Orthorhombic MgSb2 from first principles

This crystal was derived from MgP2 (Cmce; itself a constructed crystal) by replacing P by Sb.

r2SCAN: meta-GGA DFT (VASP), gave the structure
PBEsol: plane-wave DFT (VASP), relaxed for itself
SevenNet-l3i5: machine-learned potential, relaxed for itself

Computing times, on virtual CPUs of a shared Intel Xeon server
Method | k-points | One run
r2SCAN (VASP) | 5×5×3 | 5 min on 2 CPUs
PBEsol (VASP) | 5×5×3 | 2.7 min on 1 CPU
LAK (VASP) | 5×5×3 | 9.7 min on 1 CPU
TM (VASP) | 5×5×3 | 2.3 min on 4 CPUs
HSE06 (VASP) | 6×6×4 | 34 min on 16 CPUs
SevenNet-l3i5 | n/a | under 1 s on 1 CPU
One run is the wall time to compute the 18-atom cell from scratch, at fixed geometry with those k-points, plus any analysis of its bands, orbitals and charges, which differs between methods. HSE06 (VASP) takes its exact exchange from every second k-point along each axis.

The density of states is a broadened average over interpolated bands, and can be 20% or more from the value at the Fermi level itself.

The crystal is orthorhombic (Cmce). Its primitive cell in POSCAR format:
MgSb2
1.0
4.3964 -4.6021 0
4.3964 4.6021 0
0 0 12.7033
Mg Sb
6 12
Direct
0.5 0.5 0.5
0 0 0
0.2882 0.7118 0.8592
0.7118 0.2882 0.1408
0.2118 0.7882 0.3592
0.7882 0.2118 0.6408
0.2656 0.7344 0.121
0.7344 0.2656 0.879
0.2344 0.7656 0.621
0.7656 0.2344 0.379
0.7108 0.7602 0.1392
0.2892 0.2398 0.8608
0.7892 0.7398 0.6392
0.2108 0.2602 0.3608
0.7602 0.7108 0.8608
0.2398 0.2892 0.1392
0.7398 0.7892 0.3608
0.2602 0.2108 0.6392

At 0 K, SevenNet-l3i5 finds no imaginary vibration in a supercell of 72 atoms.

Formation energy (eV/atom): r2SCAN gives −0.189, PBEsol gives −0.131, SevenNet-l3i5 gives −0.097
Volume per atom (Å³): r2SCAN gives 28.56, PBEsol gives 27.78, SevenNet-l3i5 gives 28.81
Bulk modulus (GPa): r2SCAN gives 43, PBEsol gives 45, SevenNet-l3i5 gives 41
Density of states within 0.4 eV of E_F (states/eV per atom): r2SCAN gives 0.09, PBEsol gives 0.18

It has no band gap in r2SCAN, and the states at the Fermi level are mainly Sb p. With 7×7×4 k-points in place of 5×5×3, r2SCAN gives a density of states within 0.4 eV of E_F of 0.12 states/eV per atom.